Relaxed structures from a DFT study of the aqueous cleavage of the Si-Ge bond of SiH2(GeH3)-GeH3 (a cluster model of SiGe) by HF2⁻; 3 further explicit waters

They can include metastable forms and fragments. Learned potentials proposed many of the starting structures.

The reactants' complex (2 F, 2 Ge, 15 H, 3 O and 1 Si atoms, charge -1, singlet), relaxed in B3LYP-D4 in a continuum of water:
23
pbc="F F F"
Ge -1.008 -1.677 1.959
Si 1.091 -1.023 1.019
Ge 1.813 1.021 2.022
F 0.726 2.446 -1.233
F 1.66 1.068 -2.797
O -1.53 1.522 -0.224
O -0.037 -0.977 -3.44
O -2.142 -0.771 -1.591
H -1.742 -2.695 1.057
H -0.807 -2.32 3.347
H -1.926 -0.449 2.132
H 2.101 -2.087 1.27
H 0.959 -0.856 -0.449
H 2.221 0.772 3.49
H 3.024 1.632 1.286
H 0.67 2.057 2.02
H 1.208 1.743 -2.029
H -0.664 1.869 -0.56
H -1.398 1.379 0.725
H -0.767 -0.913 -2.784
H 0.576 -0.248 -3.203
H -2.109 -1.517 -0.973
H -1.921 0.025 -1.045

The products' complex (2 F, 2 Ge, 15 H, 3 O and 1 Si atoms, charge -1, singlet), relaxed in B3LYP-D4 in a continuum of water:
23
pbc="F F F"
Ge 0.861 -1.597 0.805
Si 0.25 0.304 2.139
Ge 2.63 1.913 -0.891
F -1.394 0.35 1.26
F 1.776 0.288 2.995
O -2.419 -1.216 -2.27
O -1.41 1.164 -1.311
O -2.99 -1.752 0.463
H 0.253 -1.596 -0.617
H 2.394 -1.742 0.632
H 0.388 -2.921 1.464
H -0.515 0.103 3.397
H 0.479 1.682 1.635
H 3.671 2.17 -1.997
H 3.346 1.48 0.398
H 1.83 3.201 -0.632
H -1.672 -1.774 -2.534
H -2.009 -0.354 -2.011
H -2.433 -1.037 0.833
H -0.479 1.29 -1.552
H -1.386 0.918 -0.358
H 1.674 0.797 -1.344
H -2.848 -1.667 -0.505

An intermediate (2 F, 2 Ge, 15 H, 3 O and 1 Si atoms, charge -1, singlet), relaxed in B3LYP-D4 in a continuum of water:
23
pbc="F F F"
Ge 0.581 -1.389 -0.687
Si -1.005 -0.978 1.056
Ge -0.943 -3.32 1.915
F -1.138 0.91 0.46
F 2.928 0.979 1.297
O 1.051 2.364 0.639
O 1.016 2.992 -2.023
O -1.383 1.653 -2.089
H 1.116 -0.147 -1.435
H 1.809 -2.15 -0.13
H -0.05 -2.321 -1.752
H -0.552 -0.396 2.345
H -2.458 -1.028 0.747
H 0.43 -3.796 2.494
H -1.295 -4.448 0.89
H -1.933 -3.607 3.093
H 2.139 1.55 1.006
H 0.221 1.82 0.643
H 1.135 2.658 -0.304
H 0.14 2.548 -2.153
H 0.858 3.928 -2.217
H -1.323 0.856 -2.637
H -1.345 1.322 -1.158

An intermediate (2 F, 2 Ge, 15 H, 3 O and 1 Si atoms, charge -1, singlet), relaxed in B3LYP-D4 in a continuum of water:
23
pbc="F F F"
Ge 0.773 1.975 1.582
Si 1.832 0.563 -0.025
Ge -0.981 2.051 -1.911
F -1.36 -2.581 -1.669
F 2.799 -0.457 0.859
O 0.502 -3.267 0.251
O -0.574 -1.214 1.75
O -2.158 -0.722 -0.398
H -0.758 1.983 1.429
H 1.119 1.508 3.013
H 1.28 3.425 1.424
H 0.967 -0.359 -0.783
H 2.799 1.264 -0.902
H -0.517 2.314 -3.423
H -1.156 3.604 -1.563
H 0.536 2.009 -1.348
H -0.08 -3.101 -0.521
H 1.391 -3.026 -0.052
H -1.044 -1.58 2.514
H -0.134 -1.988 1.32
H -1.62 -0.782 0.438
H -1.891 0.131 -0.847
H -1.726 -1.75 -1.14

An intermediate (2 F, 2 Ge, 15 H, 3 O and 1 Si atoms, charge -1, singlet), relaxed in B3LYP-D4 in a continuum of water:
23
pbc="F F F"
Ge 1.379 -2.366 0.372
Si 0.684 -1.34 -1.681
Ge 1.263 2.117 0.938
F 2.334 -0.968 -2.113
F -1.111 -1.74 -1.256
O -2.325 -0.152 0.245
O -2.034 2.186 -0.801
O -0.917 0.021 2.358
H 2.427 -1.516 1.129
H 2.065 -3.732 0.101
H 0.236 -2.659 1.377
H 0.487 -2.185 -2.886
H 0.276 0.085 -1.723
H 0.516 2.846 -0.293
H 2.516 1.681 0.047
H 1.936 3.474 1.461
H -1.853 -0.818 -0.368
H -1.775 -0.11 1.124
H -0.478 -0.833 2.511
H -2.107 2.169 -1.769
H -1.101 2.437 -0.621
H -2.236 0.769 -0.194
H -0.183 0.633 2.045
